Relaxed structures from a DFT study of Sb on Ru's site at the I1 stacking fault on (0001) in Ru (P63/mmc)

They can include metastable forms and reference structures, such as a clean host or a free molecule. Learned potentials proposed many of the starting structures, and made any amorphous part.

A guest at one site (Ru131Sb), relaxed in r2SCAN:
132
Lattice="8.1128 -4.6839 0 0 9.3679 0 -1.3521 0.7807 23.4827" pbc="T T T"
Ru 6.768 -3.907 2.102
Ru 2.709 -1.564 2.1
Ru 5.417 -1.566 2.101
Ru 1.358 0.778 2.117
Ru 4.061 0.778 2.1
Ru 6.767 0.777 2.105
Ru 0.007 3.118 2.102
Ru 2.711 3.119 2.099
Ru 5.413 3.119 2.102
Ru 1.358 5.463 2.102
Ru 4.063 5.46 2.105
Ru 0.007 7.803 2.099
Ru 4.062 -2.345 4.236
Ru 6.765 -2.344 4.242
Ru 2.711 -0.004 4.236
Ru 5.414 -0.003 4.236
Ru 1.358 2.34 4.237
Ru 4.063 2.339 4.245
Ru 6.765 2.337 4.236
Ru 0.006 4.682 4.236
Ru 2.711 4.682 4.236
Ru 5.413 4.68 4.236
Ru 1.358 7.022 4.245
Ru 0.005 9.364 4.237
Ru 6.76 -3.903 6.358
Ru 5.417 -1.566 6.374
Ru 1.358 0.777 6.368
Ru 4.068 0.78 6.36
Ru 6.766 0.777 6.37
Ru 0 3.123 6.358
Ru 2.714 3.124 6.358
Ru 5.409 3.117 6.374
Ru 1.358 5.467 6.374
Ru 4.062 5.462 6.37
Ru 0.004 7.798 6.358
Ru 2.711 7.797 6.36
Ru 2.728 -0.014 8.436
Ru 1.357 2.366 8.436
Ru -0.019 9.352 8.436
Ru 4.06 -2.343 8.476
Ru 6.769 -2.347 8.485
Ru 5.411 -0.003 8.476
Ru 4.057 2.339 8.485
Ru 6.765 2.34 8.474
Ru 0.006 4.679 8.474
Ru 2.708 4.681 8.474
Ru 5.416 4.681 8.474
Ru 1.355 7.027 8.485
Ru 5.409 -1.561 10.656
Sb 1.352 0.781 10.656
Ru 4.156 0.782 10.658
Ru 6.759 0.779 10.656
Ru 5.409 3.123 10.656
Ru -0.049 3.21 10.654
Ru 2.756 3.212 10.656
Ru 1.352 5.465 10.656
Ru 4.058 5.467 10.656
Ru 6.661 5.463 10.654
Ru -0.052 7.717 10.656
Ru 2.753 7.72 10.658
Ru 5.406 -3.12 12.837
Ru 4.049 -0.776 12.827
Ru 6.757 -0.78 12.837
Ru 5.401 1.564 12.839
Ru 1.349 3.902 12.828
Ru 4.052 3.905 12.839
Ru 6.76 3.906 12.828
Ru -0.004 6.248 12.839
Ru 2.698 6.25 12.839
Ru -0.024 1.575 12.877
Ru 2.723 1.577 12.876
Ru 1.348 8.563 12.876
Ru 5.4 -1.556 14.939
Ru 1.346 0.784 14.945
Ru 6.755 0.784 14.943
Ru 5.408 3.128 14.939
Ru 1.347 5.462 14.939
Ru 4.051 5.468 14.943
Ru 2.705 -1.562 14.955
Ru 4.057 0.781 14.955
Ru -0.007 3.132 14.953
Ru 2.7 3.132 14.955
Ru 6.749 5.466 14.953
Ru -0.01 7.806 14.955
Ru 5.403 -3.119 17.076
Ru 4.053 -0.778 17.071
Ru 6.755 -0.778 17.076
Ru -0.007 1.565 17.077
Ru 2.7 1.565 17.076
Ru 5.404 1.565 17.077
Ru 1.347 3.907 17.067
Ru 4.052 3.908 17.076
Ru 6.754 3.906 17.067
Ru -0.007 6.247 17.076
Ru 2.699 6.247 17.077
Ru 1.346 8.589 17.076
Ru 6.756 -3.9 19.213
Ru 2.697 -1.557 19.211
Ru 5.4 -1.557 19.212
Ru 1.347 0.784 19.196
Ru 4.049 0.785 19.211
Ru 6.754 0.785 19.208
Ru -0.005 3.125 19.213
Ru 2.698 3.127 19.214
Ru 5.404 3.127 19.211
Ru 1.347 5.466 19.211
Ru 4.05 5.468 19.208
Ru -0.007 7.81 19.214
Ru 5.407 -3.122 21.333
Ru 1.35 -0.778 21.338
Ru 4.054 -0.779 21.336
Ru 6.759 -0.78 21.333
Ru -0.001 1.562 21.338
Ru 2.701 1.562 21.338
Ru 5.406 1.562 21.337
Ru 1.35 3.904 21.334
Ru 4.054 3.904 21.335
Ru 6.759 3.904 21.334
Ru -0.002 6.247 21.335
Ru 2.702 6.247 21.337
Ru 2.706 -1.562 23.462
Ru 5.411 -1.563 23.46
Ru -1.349 0.78 23.457
Ru 1.353 0.78 23.457
Ru 4.058 0.78 23.462
Ru 0.002 3.12 23.457
Ru 2.706 3.122 23.461
Ru 5.411 3.122 23.461
Ru -1.35 5.463 23.459
Ru 1.354 5.463 23.461
Ru 4.059 5.464 23.459
Ru 0.002 7.806 23.461

A guest at one site (Ru131Sb), relaxed in r2SCAN:
132
Lattice="8.1128 -4.6839 0 0 9.3679 0 -1.3521 0.7807 23.4827" pbc="T T T"
Ru 6.77 -3.908 2.107
Ru 2.711 -1.565 2.095
Ru 5.415 -1.565 2.096
Ru 1.358 0.775 2.102
Ru 4.062 0.777 2.107
Ru 6.767 0.777 2.096
Ru 0.005 3.12 2.102
Ru 2.712 3.12 2.102
Ru 5.416 3.118 2.095
Ru 1.361 5.459 2.107
Ru 4.064 5.461 2.095
Ru 0.007 7.802 2.095
Ru 4.061 -2.346 4.233
Ru 6.756 -2.35 4.223
Ru 2.719 -0.01 4.225
Ru 5.411 -0.001 4.241
Ru 1.359 2.338 4.249
Ru 4.073 2.335 4.225
Ru 6.766 2.34 4.233
Ru 0.005 4.692 4.223
Ru 2.711 4.691 4.223
Ru 5.416 4.682 4.241
Ru 1.358 7.021 4.241
Ru -0.003 9.359 4.223
Ru 1.354 0.752 6.319
Ru -0.015 3.131 6.315
Ru 2.73 3.135 6.319
Ru 6.767 -3.906 6.367
Ru 5.41 -1.565 6.365
Ru 4.06 0.779 6.366
Ru 6.764 0.781 6.365
Ru 5.419 3.119 6.366
Ru 1.358 5.461 6.367
Ru 4.064 5.466 6.364
Ru 0.002 7.799 6.364
Ru 2.712 7.8 6.366
Ru 6.713 -2.358 8.488
Ru 4.061 -2.344 8.486
Ru 2.747 -0.04 8.491
Ru 5.415 -0.003 8.478
Sb 1.356 2.34 8.549
Ru 4.112 2.326 8.491
Ru 6.765 2.339 8.486
Ru -0.01 4.734 8.488
Ru 2.723 4.737 8.487
Ru 5.41 4.68 8.48
Ru 1.356 7.026 8.48
Ru -0.036 9.326 8.487
Ru 6.764 -3.904 10.659
Ru 5.418 -1.545 10.668
Ru 1.346 0.695 10.739
Ru 4.055 0.781 10.661
Ru 6.751 0.764 10.668
Ru 5.396 3.135 10.67
Ru -0.067 3.161 10.742
Ru 2.775 3.171 10.739
Ru 1.354 5.462 10.659
Ru 4.06 5.45 10.667
Ru 0.014 7.811 10.667
Ru 2.687 7.811 10.67
Ru 4.053 -0.777 12.839
Ru 6.751 -0.775 12.831
Ru -0.009 1.559 12.837
Ru 2.705 1.561 12.836
Ru 5.404 1.562 12.839
Ru 1.35 3.913 12.837
Ru 4.06 3.91 12.833
Ru 6.757 3.906 12.839
Ru -0.003 6.249 12.839
Ru 2.7 6.247 12.839
Ru 5.403 6.246 12.839
Ru 1.348 8.58 12.833
Ru 6.758 -3.898 14.936
Ru 2.699 -1.559 14.944
Ru 5.403 -1.561 14.94
Ru 1.348 0.787 14.949
Ru 4.048 0.785 14.936
Ru 6.757 0.785 14.94
Ru 2.696 3.123 14.949
Ru 5.404 3.126 14.944
Ru 1.346 5.465 14.936
Ru 4.052 5.47 14.942
Ru -0.007 7.808 14.942
Ru -0.006 3.126 14.95
Ru 5.403 -3.12 17.076
Ru 1.346 -0.778 17.068
Ru 4.053 -0.776 17.072
Ru 6.756 -0.778 17.07
Ru -0.007 1.564 17.073
Ru 2.701 1.563 17.075
Ru 5.403 1.562 17.072
Ru 1.346 3.908 17.073
Ru 4.051 3.907 17.068
Ru 6.754 3.908 17.073
Ru -0.005 6.249 17.076
Ru 2.697 6.249 17.073
Ru 2.697 -1.557 19.208
Ru 5.402 -1.558 19.206
Ru 1.346 0.785 19.206
Ru 4.049 0.785 19.203
Ru 6.755 0.784 19.206
Ru -0.006 3.126 19.212
Ru 2.698 3.126 19.206
Ru 5.401 3.126 19.208
Ru 1.346 5.47 19.204
Ru 4.05 5.468 19.207
Ru 6.754 5.467 19.204
Ru -0.006 7.81 19.207
Ru 5.408 -3.122 21.333
Ru 1.35 -0.779 21.329
Ru 4.055 -0.779 21.333
Ru 6.761 -0.781 21.326
Ru -0.003 1.562 21.328
Ru 2.703 1.562 21.333
Ru 5.407 1.562 21.333
Ru 1.35 3.905 21.328
Ru 4.054 3.904 21.329
Ru 6.759 3.906 21.332
Ru -0.001 6.245 21.333
Ru 2.701 6.246 21.332
Ru 2.706 -1.563 23.456
Ru 5.413 -1.563 23.452
Ru -1.351 0.782 23.451
Ru 1.354 0.781 23.454
Ru 4.056 0.781 23.454
Ru 0.003 3.121 23.47
Ru 2.705 3.121 23.454
Ru 5.411 3.122 23.456
Ru -1.348 5.462 23.452
Ru 1.352 5.463 23.451
Ru 4.06 5.464 23.454
Ru 0.003 7.804 23.454

A guest at one site (Ru131Sb), relaxed in r2SCAN:
132
Lattice="8.1128 -4.6839 0 0 9.3679 0 -1.3521 0.7807 23.4827" pbc="T T T"
Ru 5.417 -1.566 2.1
Ru 1.359 0.777 2.111
Ru 4.074 0.781 2.088
Ru 6.768 0.776 2.092
Ru -0.002 3.127 2.088
Ru 2.721 3.127 2.086
Ru 5.414 3.117 2.099
Ru 1.359 5.463 2.099
Ru 4.064 5.461 2.092
Ru 6.756 5.464 2.088
Ru 0.005 7.79 2.086
Ru 2.713 7.791 2.088
Ru 4.065 -2.347 4.235
Ru 6.762 -2.343 4.237
Ru 2.739 -0.02 4.178
Ru 5.418 -0.005 4.235
Ru 4.065 2.342 4.236
Ru 6.763 2.336 4.234
Ru 1.36 2.371 4.177
Ru 0.006 4.684 4.234
Ru 2.711 4.685 4.234
Ru 5.412 4.679 4.234
Ru 1.356 7.018 4.236
Ru -0.021 9.346 4.177
Ru 5.411 -1.563 6.38
Sb 1.357 0.778 6.371
Ru 4.115 0.79 6.38
Ru 6.766 0.777 6.383
Ru 5.418 3.121 6.379
Ru -0.031 3.158 6.378
Ru 2.748 3.158 6.378
Ru 1.358 5.457 6.379
Ru 4.063 5.462 6.383
Ru 6.715 5.474 6.378
Ru -0.009 7.751 6.378
Ru 2.726 7.751 6.38
Ru 4.065 -2.344 8.499
Ru 6.76 -2.342 8.496
Ru 5.415 -0.006 8.499
Ru 4.065 2.343 8.495
Ru 6.761 2.338 8.498
Ru 0.005 4.686 8.498
Ru 2.708 4.686 8.498
Ru 5.409 4.678 8.498
Ru 1.355 7.018 8.495
Ru 2.733 -0.016 8.554
Ru 1.359 2.371 8.552
Ru -0.022 9.348 8.552
Ru 1.349 0.783 10.633
Ru 2.718 -1.564 10.68
Ru 5.405 -1.559 10.663
Ru 4.065 0.77 10.68
Ru 6.76 0.782 10.673
Ru 0.005 3.138 10.68
Ru 2.701 3.138 10.68
Ru 5.411 3.125 10.661
Ru 1.351 5.461 10.661
Ru 4.055 5.464 10.673
Ru 6.75 5.452 10.68
Ru -0.015 7.802 10.68
Ru 5.403 -3.12 12.837
Ru 1.348 -0.778 12.84
Ru 4.052 -0.778 12.837
Ru 6.756 -0.778 12.837
Ru -0.006 1.565 12.839
Ru 2.7 1.563 12.84
Ru 5.404 1.567 12.838
Ru 1.349 3.905 12.837
Ru 4.054 3.906 12.837
Ru 6.757 3.905 12.837
Ru -0.003 6.246 12.837
Ru 2.697 6.247 12.838
Ru 6.756 -3.898 14.943
Ru 2.698 -1.558 14.943
Ru 5.405 -1.559 14.939
Ru 1.345 0.785 14.933
Ru 4.05 0.784 14.943
Ru 6.755 0.785 14.941
Ru -0.006 3.124 14.943
Ru 2.699 3.125 14.944
Ru 5.402 3.125 14.94
Ru 1.347 5.469 14.94
Ru 4.05 5.468 14.941
Ru -0.005 7.81 14.944
Ru 5.402 -3.119 17.068
Ru 1.346 -0.776 17.07
Ru 4.051 -0.777 17.067
Ru 6.755 -0.777 17.068
Ru -0.003 1.563 17.075
Ru 2.697 1.564 17.07
Ru 5.404 1.564 17.069
Ru 1.346 3.907 17.066
Ru 4.05 3.907 17.068
Ru 6.754 3.907 17.066
Ru -0.007 6.249 17.068
Ru 2.7 6.248 17.069
Ru 6.756 -3.899 19.201
Ru 2.697 -1.557 19.204
Ru 5.402 -1.557 19.201
Ru 1.345 0.785 19.199
Ru 4.049 0.785 19.204
Ru 6.755 0.785 19.204
Ru -0.006 3.124 19.201
Ru 2.698 3.126 19.204
Ru 5.402 3.126 19.201
Ru 1.345 5.469 19.201
Ru 4.05 5.468 19.204
Ru -0.006 7.81 19.204
Ru 5.407 -3.122 21.324
Ru 1.349 -0.778 21.325
Ru 4.056 -0.78 21.326
Ru 6.76 -0.78 21.324
Ru -0.001 1.562 21.34
Ru 2.7 1.562 21.325
Ru 5.406 1.563 21.329
Ru 1.35 3.904 21.324
Ru 4.053 3.905 21.327
Ru 6.76 3.905 21.324
Ru -0.003 6.248 21.327
Ru 2.702 6.247 21.329
Ru 2.707 -1.563 23.45
Ru 4.059 0.779 23.45
Ru 5.41 3.12 23.449
Ru -1.35 5.464 23.45
Ru 1.355 5.465 23.449
Ru 4.058 5.463 23.45
Ru 5.412 -1.563 23.455
Ru -1.351 0.78 23.454
Ru 1.354 0.779 23.454
Ru 0.002 3.122 23.454
Ru 2.706 3.12 23.457
Ru 0.003 7.807 23.457

A guest at one site (Ru131Sb), relaxed in r2SCAN:
132
Lattice="8.1128 -4.6839 0 0 9.3679 0 -1.3521 0.7807 23.4827" pbc="T T T"
Ru 5.413 -1.564 2.107
Sb 1.359 0.777 2.115
Ru 4.121 0.789 2.109
Ru 6.768 0.776 2.108
Ru 5.421 3.12 2.107
Ru -0.032 3.16 2.107
Ru 2.753 3.162 2.108
Ru 1.36 5.455 2.107
Ru 4.064 5.461 2.108
Ru 6.712 5.474 2.107
Ru -0.01 7.745 2.108
Ru 2.73 7.746 2.109
Ru 4.065 -2.347 4.262
Ru 6.764 -2.344 4.256
Ru 2.74 -0.02 4.317
Ru 5.417 -0.006 4.262
Ru 4.064 2.341 4.256
Ru 6.764 2.337 4.261
Ru 1.361 2.371 4.314
Ru 0.008 4.682 4.261
Ru 2.711 4.683 4.261
Ru 5.414 4.678 4.261
Ru 1.357 7.02 4.256
Ru -0.02 9.345 4.314
Ru 6.757 -3.901 6.4
Ru 5.417 -1.566 6.388
Ru 1.356 0.778 6.383
Ru 4.072 0.784 6.403
Ru 6.767 0.777 6.396
Ru -0.004 3.125 6.4
Ru 2.719 3.124 6.404
Ru 5.412 3.119 6.386
Ru 1.357 5.464 6.386
Ru 4.063 5.461 6.396
Ru 0.006 7.793 6.404
Ru 2.71 7.792 6.403
Ru 4.061 -2.344 8.498
Ru 6.766 -2.345 8.493
Ru 2.709 -0.003 8.496
Ru 5.413 -0.003 8.498
Ru 1.356 2.342 8.497
Ru 4.061 2.341 8.491
Ru 6.764 2.339 8.498
Ru 0.005 4.682 8.499
Ru 2.708 4.683 8.498
Ru 5.413 4.681 8.499
Ru 1.355 7.023 8.491
Ru 0.001 9.365 8.497
Ru 1.354 0.779 10.643
Ru 2.702 -1.557 10.667
Ru 5.412 -1.563 10.667
Ru 4.052 0.781 10.667
Ru 6.76 0.781 10.66
Ru 0.001 3.125 10.668
Ru 2.703 3.121 10.671
Ru 5.407 3.126 10.663
Ru 1.349 5.464 10.663
Ru 4.056 5.465 10.66
Ru 6.759 5.463 10.668
Ru 0.001 7.809 10.671
Ru 5.404 -3.121 12.828
Ru 1.346 -0.778 12.829
Ru 4.052 -0.778 12.826
Ru 6.757 -0.777 12.828
Ru -0.002 1.563 12.832
Ru 2.699 1.565 12.829
Ru 5.403 1.563 12.829
Ru 1.349 3.907 12.827
Ru 4.05 3.906 12.829
Ru 6.756 3.904 12.827
Ru -0.005 6.249 12.829
Ru 2.7 6.249 12.829
Ru 6.757 -3.899 14.928
Ru 2.697 -1.557 14.931
Ru 5.402 -1.558 14.931
Ru 1.344 0.785 14.926
Ru 4.05 0.785 14.931
Ru 6.754 0.784 14.931
Ru -0.006 3.123 14.928
Ru 2.698 3.125 14.932
Ru 5.402 3.125 14.93
Ru 1.347 5.469 14.93
Ru 4.05 5.468 14.931
Ru -0.005 7.811 14.932
Ru 5.404 -3.12 17.056
Ru 1.344 -0.775 17.057
Ru 4.052 -0.778 17.057
Ru 6.756 -0.778 17.056
Ru -0.005 1.564 17.076
Ru 2.696 1.565 17.057
Ru 5.402 1.565 17.061
Ru 1.346 3.906 17.054
Ru 4.048 3.907 17.058
Ru 6.755 3.907 17.054
Ru 2.698 6.249 17.061
Ru -0.007 6.25 17.058
Ru 2.697 -1.558 19.192
Ru 5.401 -1.557 19.2
Ru 1.346 0.784 19.196
Ru 4.05 0.785 19.192
Ru 6.753 0.786 19.192
Ru -0.006 3.127 19.196
Ru 2.696 3.126 19.201
Ru 5.401 3.125 19.191
Ru 1.346 5.47 19.191
Ru 4.048 5.468 19.192
Ru 6.753 5.468 19.196
Ru -0.007 7.812 19.201
Ru 4.056 -0.78 21.326
Ru 6.751 -0.773 21.311
Ru -0.002 1.563 21.331
Ru 2.712 1.567 21.312
Ru 5.407 1.562 21.319
Ru 1.36 3.911 21.31
Ru 4.053 3.903 21.325
Ru 6.758 3.893 21.31
Ru -0.002 6.249 21.325
Ru 2.702 6.247 21.319
Ru 5.397 6.25 21.311
Ru 1.351 8.577 21.312
Ru 2.709 -1.564 23.448
Ru 1.381 0.764 23.395
Ru 4.061 0.777 23.448
Ru 5.407 3.12 23.447
Ru 0.004 3.152 23.397
Ru 6.737 5.447 23.397
Ru -1.349 5.467 23.447
Ru 1.354 5.467 23.447
Ru 4.056 5.461 23.447
Ru 5.409 -1.561 23.451
Ru 2.709 3.123 23.452
Ru 0.002 7.803 23.452

A guest at one site (Ru131Sb), relaxed in r2SCAN:
132
Lattice="8.1128 -4.6839 0 0 9.3679 0 -1.3521 0.7807 23.4827" pbc="T T T"
Ru 2.715 -1.567 2.118
Ru 5.413 -1.565 2.121
Ru 4.066 0.779 2.122
Ru 6.769 0.773 2.122
Ru 0.008 3.123 2.117
Ru 2.715 3.119 2.122
Ru 5.412 3.116 2.117
Ru 1.358 5.458 2.122
Ru 4.062 5.463 2.121
Ru 6.74 -3.891 2.176
Ru 1.388 0.795 2.176
Ru 0.005 7.769 2.176
Ru 0.006 -0.004 4.246
Ru 4.061 -2.344 4.256
Ru 6.766 -2.334 4.269
Ru 2.721 -0.008 4.27
Ru 5.414 -0.003 4.262
Ru 1.359 2.35 4.271
Ru 4.065 2.34 4.255
Ru 6.757 2.332 4.271
Ru 0.006 4.678 4.255
Ru 2.71 4.681 4.262
Ru 5.404 4.676 4.269
Ru 1.367 7.015 4.27
Ru 6.766 -3.906 6.389
Ru 2.711 -1.565 6.387
Ru 5.414 -1.564 6.391
Ru 1.358 0.778 6.389
Ru 4.064 0.777 6.392
Ru 6.766 0.775 6.392
Ru 0.006 3.118 6.385
Ru 2.711 3.121 6.392
Ru 5.416 3.119 6.385
Ru 1.359 5.46 6.392
Ru 4.062 5.461 6.391
Ru 0.006 7.803 6.389
Ru 4.059 -2.343 8.495
Ru 6.766 -2.346 8.495
Ru 0.004 -0.002 8.481
Ru 2.709 -0.001 8.494
Ru 5.414 -0.003 8.493
Ru 1.356 2.34 8.495
Ru 4.063 2.34 8.494
Ru 6.764 2.34 8.495
Ru 0.005 4.679 8.494
Ru 2.71 4.681 8.493
Ru 5.415 4.681 8.495
Ru 1.355 7.023 8.494
Ru 6.762 -3.904 10.668
Ru 2.708 -1.563 10.658
Ru 5.407 -1.564 10.657
Ru 1.352 0.785 10.66
Ru 4.054 0.781 10.659
Ru 6.761 0.785 10.657
Ru 0.005 3.12 10.658
Ru 2.701 3.12 10.657
Ru 5.413 3.12 10.658
Ru 1.351 5.466 10.659
Ru 4.058 5.467 10.657
Ru -0.004 7.804 10.66
Ru 5.408 -3.122 12.822
Ru 1.347 -0.778 12.823
Ru 4.053 -0.778 12.825
Ru 6.757 -0.777 12.825
Ru -0.004 1.564 12.821
Ru 2.699 1.563 12.824
Ru 5.405 1.564 12.825
Ru 1.348 3.906 12.825
Ru 4.051 3.905 12.825
Ru 6.756 3.905 12.821
Ru -0.004 6.249 12.824
Ru 2.7 6.247 12.825
Ru 6.756 -3.901 14.939
Ru 2.697 -1.557 14.925
Ru 5.404 -1.559 14.922
Ru 1.345 0.783 14.925
Ru 4.051 0.784 14.928
Ru 6.756 0.782 14.926
Ru -0.007 3.125 14.924
Ru 2.7 3.126 14.926
Ru 5.403 3.128 14.924
Ru 1.347 5.468 14.928
Ru 4.052 5.467 14.922
Ru -0.006 7.812 14.925
Ru 5.401 -3.118 17.058
Ru 1.345 -0.777 17.06
Ru 4.051 -0.776 17.053
Ru 6.755 -0.779 17.062
Ru -0.004 1.565 17.057
Ru 2.698 1.565 17.054
Ru 5.402 1.563 17.052
Ru 1.347 3.908 17.052
Ru 4.052 3.908 17.062
Ru 6.755 3.905 17.057
Ru -0.006 6.249 17.054
Ru 2.698 6.248 17.053
Ru 6.754 -3.899 19.205
Ru 2.695 -1.556 19.197
Ru 5.4 -1.545 19.183
Ru 1.357 0.78 19.183
Ru 4.049 0.785 19.189
Ru 6.754 0.782 19.197
Ru -0.005 3.139 19.182
Ru 2.699 3.128 19.197
Ru 5.392 3.119 19.182
Ru 1.344 5.469 19.189
Ru 4.038 5.463 19.183
Ru 0.003 7.803 19.183
Ru 5.381 -3.107 21.267
Ru 1.352 -0.78 21.325
Ru 4.05 -0.777 21.32
Ru 6.759 -0.776 21.325
Ru 0.022 1.581 21.266
Ru 2.704 1.565 21.32
Ru 5.404 1.559 21.319
Ru 1.352 3.908 21.319
Ru 4.052 3.902 21.325
Ru 6.755 3.874 21.266
Ru -0.003 6.244 21.32
Ru 2.697 6.249 21.32
Ru 2.709 -1.564 23.462
Ru 5.394 -1.509 23.459
Sb -1.349 0.779 23.469
Ru 1.408 0.768 23.462
Ru 4.058 0.78 23.463
Ru 2.702 3.12 23.461
Ru 5.371 3.081 23.462
Ru 0.018 3.176 23.462
Ru -1.351 5.468 23.461
Ru 1.354 5.464 23.463
Ru 4.003 5.451 23.459
Ru 0.039 7.765 23.462
